Relaxed structures from a DFT study of a vacancy of Ga at the 180° domain wall on (10-10) in wurtzite GaN

They can include metastable forms and reference structures, such as a clean host or a free molecule. Learned potentials proposed many of the starting structures, and made any amorphous part.

The defect with the wall at one place (Ga107N108, charge -3), relaxed in r2SCAN+rVV10:
215
Lattice="10.3488 0 0 0 9.5308 0 0.0003 1.5883 24.8542" pbc="T T T"
N 2.855 2.293 0.972
Ga 4.834 2.294 0.988
N 8.027 2.294 0.969
Ga 10.009 2.292 0.984
N 2.854 5.473 0.971
Ga 4.834 5.473 0.987
N 8.027 5.473 0.968
Ga 10.009 5.474 0.984
N 2.855 8.648 0.971
Ga 4.834 8.648 0.988
N 8.028 8.648 0.97
Ga 10.009 8.648 0.987
N 0.286 0.706 1.864
Ga 2.227 0.705 1.863
N 5.46 0.706 1.868
Ga 7.402 0.706 1.861
N 0.286 3.883 1.853
Ga 2.227 3.883 1.859
N 5.459 3.883 1.864
Ga 7.4 3.883 1.855
N 0.286 7.06 1.864
Ga 2.227 7.061 1.863
N 5.46 7.06 1.868
Ga 7.402 7.06 1.861
N 2.861 0.705 3.693
Ga 4.806 0.705 3.719
N 8.035 0.706 3.691
Ga 9.983 0.705 3.718
N 2.861 3.883 3.689
Ga 4.805 3.883 3.716
N 8.033 3.883 3.684
Ga 9.98 3.883 3.701
N 2.861 7.061 3.693
Ga 4.806 7.061 3.72
N 8.035 7.06 3.691
Ga 9.983 7.061 3.718
N 0.275 2.302 4.59
Ga 2.223 2.295 4.626
N 5.448 2.296 4.607
Ga 7.398 2.296 4.622
N 0.275 5.464 4.59
Ga 2.223 5.471 4.626
N 5.448 5.47 4.607
Ga 7.398 5.47 4.622
N 0.275 8.649 4.605
Ga 2.223 8.648 4.634
N 5.451 8.649 4.611
Ga 7.403 8.648 4.63
N 2.864 2.295 6.439
N 8.033 2.3 6.433
N 2.864 5.471 6.439
N 8.033 5.466 6.433
N 2.863 8.648 6.448
N 8.043 8.648 6.441
Ga 4.809 2.293 6.469
Ga 9.985 2.301 6.453
Ga 4.809 5.473 6.469
Ga 9.985 5.465 6.453
Ga 4.81 8.648 6.474
Ga 9.999 8.648 6.484
N 0.272 0.733 7.321
N 0.275 3.883 7.35
N 0.272 7.033 7.321
Ga 2.209 0.705 7.395
N 5.46 0.709 7.352
Ga 7.411 0.706 7.384
Ga 2.223 3.883 7.378
N 5.45 3.883 7.361
Ga 7.401 3.883 7.381
Ga 2.209 7.061 7.396
N 5.46 7.057 7.352
Ga 7.411 7.06 7.384
N 2.89 0.723 9.189
Ga 4.822 0.703 9.22
N 8.043 0.714 9.185
Ga 10.002 0.677 9.246
N 2.867 3.883 9.189
Ga 4.814 3.883 9.226
N 8.04 3.883 9.192
Ga 9.993 3.883 9.223
N 2.89 7.043 9.189
Ga 4.822 7.063 9.22
N 8.043 7.052 9.185
Ga 10.002 7.089 9.246
N 0.361 8.648 9.899
N 0.279 2.3 10.104
Ga 2.22 2.289 10.119
N 5.46 2.298 10.117
Ga 7.408 2.286 10.124
N 0.279 5.466 10.104
Ga 2.22 5.477 10.119
N 5.46 5.468 10.117
Ga 7.408 5.48 10.124
Ga 2.193 8.648 10.123
N 5.456 8.648 10.091
Ga 7.444 8.648 10.158
N 2.879 2.296 11.938
N 8.043 2.302 11.945
N 2.879 5.47 11.938
N 8.043 5.464 11.945
N 2.906 8.648 11.935
N 7.935 8.648 11.935
Ga 9.996 2.244 11.98
Ga 4.807 2.286 11.976
Ga 4.807 5.479 11.976
Ga 9.996 5.522 11.98
Ga 4.85 8.648 11.969
N 0.242 3.883 12.823
Ga 2.208 3.883 12.802
N 5.445 3.883 12.847
Ga 7.43 3.883 12.819
Ga 2.157 7.087 12.796
Ga 7.494 7.102 12.812
Ga 2.157 10.21 12.796
Ga 7.494 10.195 12.812
N 0.281 6.973 12.906
N 5.445 7.043 12.854
N 0.281 10.323 12.905
N 5.445 10.253 12.854
Ga 0.325 3.883 14.749
Ga 0.33 7.055 14.746
Ga 0.33 10.241 14.746
N 2.314 3.883 14.772
Ga 5.515 3.883 14.773
N 7.493 3.883 14.784
N 2.341 7.075 14.797
Ga 5.52 7.057 14.761
N 7.496 7.056 14.79
N 2.341 10.222 14.797
Ga 5.52 10.24 14.761
N 7.496 10.241 14.79
Ga 2.94 2.286 15.622
Ga 8.133 2.293 15.642
Ga 2.94 5.48 15.622
Ga 8.133 5.473 15.642
Ga 2.962 8.648 15.64
Ga 8.142 8.648 15.629
N 4.89 2.298 15.682
N 10.062 2.309 15.708
N 4.89 5.468 15.682
N 10.062 5.457 15.708
N 4.911 8.648 15.683
N 10.071 8.648 15.7
Ga 0.37 2.3 17.5
N 2.318 2.297 17.511
Ga 5.543 2.295 17.492
N 7.487 2.296 17.515
Ga 0.37 5.466 17.5
N 2.318 5.469 17.511
Ga 5.543 5.471 17.492
N 7.487 5.47 17.515
Ga 0.375 8.648 17.491
N 2.321 8.648 17.525
Ga 5.552 8.648 17.491
N 7.495 8.648 17.512
Ga 2.953 3.883 18.399
N 4.904 3.883 18.43
Ga 8.131 3.883 18.403
N 10.078 3.883 18.447
Ga 2.954 7.058 18.399
N 4.905 7.06 18.427
Ga 8.133 7.06 18.399
N 10.081 7.059 18.435
Ga 2.954 10.239 18.399
N 4.905 10.237 18.427
Ga 8.133 10.236 18.399
N 10.081 10.238 18.435
Ga 5.541 3.883 20.247
Ga 0.368 7.059 20.249
Ga 5.542 7.06 20.245
Ga 0.368 10.237 20.248
Ga 5.542 10.237 20.244
Ga 0.368 3.883 20.256
N 2.318 3.883 20.262
N 7.49 3.883 20.262
N 2.318 7.058 20.262
N 7.492 7.06 20.259
N 2.318 10.239 20.262
N 7.492 10.237 20.259
Ga 2.958 2.295 21.156
N 4.905 2.294 21.177
Ga 8.133 2.294 21.155
N 10.079 2.293 21.182
Ga 2.958 5.471 21.156
N 4.905 5.472 21.177
Ga 8.133 5.472 21.155
N 10.079 5.473 21.182
Ga 2.958 8.649 21.153
N 4.905 8.649 21.175
Ga 8.133 8.649 21.153
N 10.08 8.649 21.178
Ga 0.363 2.293 23.014
N 2.304 2.294 23.003
Ga 5.537 2.294 23.012
N 7.478 2.294 23.001
Ga 0.362 5.472 23.015
N 2.304 5.471 23.003
Ga 5.537 5.472 23.012
N 7.478 5.472 23.001
Ga 0.363 8.649 23.012
N 2.305 8.649 23.001
Ga 5.537 8.649 23.011
N 7.478 8.649 22.999
Ga 2.929 3.883 23.886
N 4.91 3.883 23.897
Ga 8.103 3.883 23.883
N 10.083 3.882 23.896
Ga 2.929 7.061 23.885
N 4.91 7.061 23.897
Ga 8.103 7.061 23.883
N 10.083 7.062 23.896
Ga 2.929 10.236 23.886
N 4.91 10.236 23.898
Ga 8.104 10.236 23.884
N 10.083 10.236 23.898

The defect with the wall at one place (Ga107N108, charge -3), relaxed in r2SCAN+rVV10:
215
Lattice="10.3488 0 0 0 9.5308 0 0.0003 1.5883 24.8542" pbc="T T T"
N 2.853 2.293 0.972
Ga 4.832 2.294 0.987
N 8.026 2.293 0.969
Ga 10.006 2.292 0.984
N 2.853 5.473 0.971
Ga 4.832 5.473 0.987
N 8.026 5.473 0.969
Ga 10.006 5.474 0.984
N 2.853 8.648 0.972
Ga 4.832 8.648 0.987
N 8.026 8.648 0.971
Ga 10.007 8.648 0.987
N 0.285 0.706 1.863
Ga 2.226 0.705 1.863
N 5.46 0.706 1.866
Ga 7.401 0.706 1.861
N 0.286 3.883 1.853
Ga 2.227 3.883 1.859
N 5.459 3.883 1.863
Ga 7.4 3.883 1.856
N 0.285 7.06 1.864
Ga 2.226 7.061 1.863
N 5.459 7.06 1.867
Ga 7.401 7.06 1.861
N 2.864 0.705 3.693
Ga 4.809 0.705 3.719
N 8.038 0.706 3.691
Ga 9.986 0.705 3.718
N 2.863 3.883 3.689
Ga 4.808 3.883 3.715
N 8.036 3.883 3.684
Ga 9.983 3.883 3.701
N 2.864 7.061 3.693
Ga 4.809 7.061 3.719
N 8.038 7.06 3.691
Ga 9.986 7.061 3.718
N 0.279 2.302 4.59
Ga 2.227 2.294 4.628
N 5.452 2.296 4.606
Ga 7.402 2.296 4.623
N 0.279 5.464 4.59
Ga 2.228 5.471 4.628
N 5.452 5.47 4.606
Ga 7.403 5.47 4.623
N 0.279 8.648 4.604
Ga 2.227 8.648 4.635
N 5.455 8.648 4.61
Ga 7.407 8.648 4.63
N 2.871 2.294 6.44
N 8.041 2.3 6.433
N 2.871 5.472 6.44
N 8.041 5.466 6.433
N 2.87 8.648 6.449
N 8.05 8.648 6.44
Ga 4.816 2.293 6.468
Ga 9.992 2.3 6.453
Ga 4.816 5.473 6.468
Ga 9.992 5.466 6.453
Ga 4.817 8.648 6.473
Ga 10.006 8.648 6.483
N 0.281 0.732 7.321
N 0.285 3.883 7.349
N 0.281 7.034 7.321
Ga 2.218 0.704 7.399
N 5.468 0.709 7.351
Ga 7.42 0.706 7.385
Ga 2.232 3.883 7.38
N 5.46 3.883 7.359
Ga 7.41 3.883 7.381
Ga 2.218 7.061 7.399
N 5.468 7.057 7.351
Ga 7.42 7.06 7.385
N 2.899 0.721 9.192
Ga 4.83 0.702 9.216
N 8.056 0.713 9.185
Ga 10.015 0.674 9.245
N 2.88 3.883 9.189
Ga 4.825 3.883 9.221
N 8.053 3.883 9.191
Ga 10.005 3.883 9.221
N 2.899 7.045 9.192
Ga 4.83 7.063 9.216
N 8.056 7.053 9.185
Ga 10.015 7.091 9.244
N 0.37 8.648 9.912
N 0.293 2.299 10.102
Ga 2.236 2.288 10.126
N 5.477 2.297 10.113
Ga 7.428 2.286 10.129
N 0.293 5.466 10.102
Ga 2.236 5.477 10.126
N 5.477 5.468 10.113
Ga 7.428 5.48 10.129
Ga 2.204 8.648 10.142
N 5.468 8.648 10.084
Ga 7.46 8.648 10.162
N 2.892 2.301 11.942
N 8.052 2.299 11.949
N 2.892 5.464 11.942
N 8.052 5.467 11.949
N 2.924 8.648 11.949
Ga 10.017 2.238 11.971
Ga 4.826 2.292 11.962
Ga 4.825 5.474 11.962
Ga 10.017 5.528 11.971
Ga 4.879 8.648 11.956
N 7.9 8.648 11.951
N 0.267 3.883 12.847
Ga 2.2 3.883 12.835
Ga 7.421 3.883 12.846
Ga 2.186 7.081 12.84
Ga 7.449 7.094 12.834
Ga 2.186 10.216 12.84
Ga 7.449 10.202 12.834
N 5.469 3.883 12.875
N 0.348 6.939 12.949
N 5.46 7.037 12.887
N 5.46 10.26 12.887
N 0.348 10.357 12.949
Ga 10.008 7.074 14.65
Ga 10.008 10.223 14.65
N 2.866 3.883 14.699
Ga 4.808 3.883 14.699
N 8.056 3.883 14.703
Ga 10.008 3.883 14.682
N 2.892 7.064 14.721
Ga 4.816 7.058 14.699
N 8.056 7.056 14.714
N 2.892 10.233 14.721
Ga 4.816 10.239 14.699
N 8.056 10.241 14.714
N 0.244 2.304 15.634
Ga 2.212 2.285 15.55
N 5.447 2.301 15.602
Ga 7.431 2.292 15.563
N 0.244 5.463 15.634
Ga 2.212 5.481 15.55
N 5.447 5.465 15.602
Ga 7.431 5.474 15.563
N 0.263 8.648 15.616
Ga 2.234 8.648 15.562
N 5.455 8.648 15.598
Ga 7.435 8.648 15.557
Ga 0.328 2.302 17.532
N 2.313 2.295 17.537
Ga 5.508 2.297 17.519
N 7.486 2.297 17.539
Ga 0.329 5.464 17.532
N 2.313 5.471 17.537
Ga 5.508 5.47 17.519
N 7.486 5.47 17.539
Ga 0.329 8.649 17.52
N 2.31 8.649 17.544
Ga 5.511 8.649 17.514
N 7.489 8.649 17.538
Ga 2.938 3.883 18.388
N 4.882 3.883 18.433
Ga 8.116 3.883 18.397
Ga 2.94 7.059 18.388
N 4.884 7.06 18.429
Ga 8.119 7.06 18.391
N 10.057 7.06 18.442
Ga 2.94 10.238 18.388
N 4.884 10.237 18.429
Ga 8.119 10.237 18.39
N 10.057 10.237 18.441
N 10.053 3.883 18.458
Ga 5.534 7.06 20.249
Ga 5.534 10.237 20.248
Ga 0.36 3.883 20.265
N 2.308 3.883 20.262
Ga 5.532 3.883 20.252
N 7.478 3.883 20.264
Ga 0.36 7.061 20.255
N 2.308 7.059 20.261
N 7.48 7.06 20.26
Ga 0.36 10.237 20.254
N 2.308 10.238 20.261
N 7.48 10.237 20.259
Ga 2.947 2.294 21.152
N 4.895 2.294 21.176
Ga 8.122 2.294 21.153
N 10.069 2.292 21.183
Ga 2.947 5.472 21.153
N 4.894 5.473 21.176
Ga 8.122 5.472 21.153
N 10.069 5.474 21.184
Ga 2.947 8.649 21.151
N 4.895 8.649 21.174
Ga 8.122 8.649 21.151
N 10.069 8.649 21.18
Ga 0.356 2.293 23.015
N 2.298 2.294 23.003
Ga 5.53 2.294 23.012
N 7.471 2.294 23.002
Ga 0.356 5.473 23.016
N 2.298 5.472 23.003
Ga 5.53 5.472 23.012
N 7.471 5.472 23.002
Ga 0.356 8.649 23.013
N 2.298 8.649 23.002
Ga 5.53 8.649 23.01
N 7.471 8.649 23
Ga 2.923 3.883 23.885
N 4.904 3.883 23.896
Ga 8.097 3.883 23.883
N 10.077 3.882 23.895
Ga 2.923 7.061 23.885
N 4.904 7.061 23.896
Ga 8.098 7.061 23.883
N 10.077 7.062 23.896
Ga 2.923 10.237 23.886
N 4.904 10.236 23.897
Ga 8.098 10.236 23.885
N 10.078 10.236 23.898
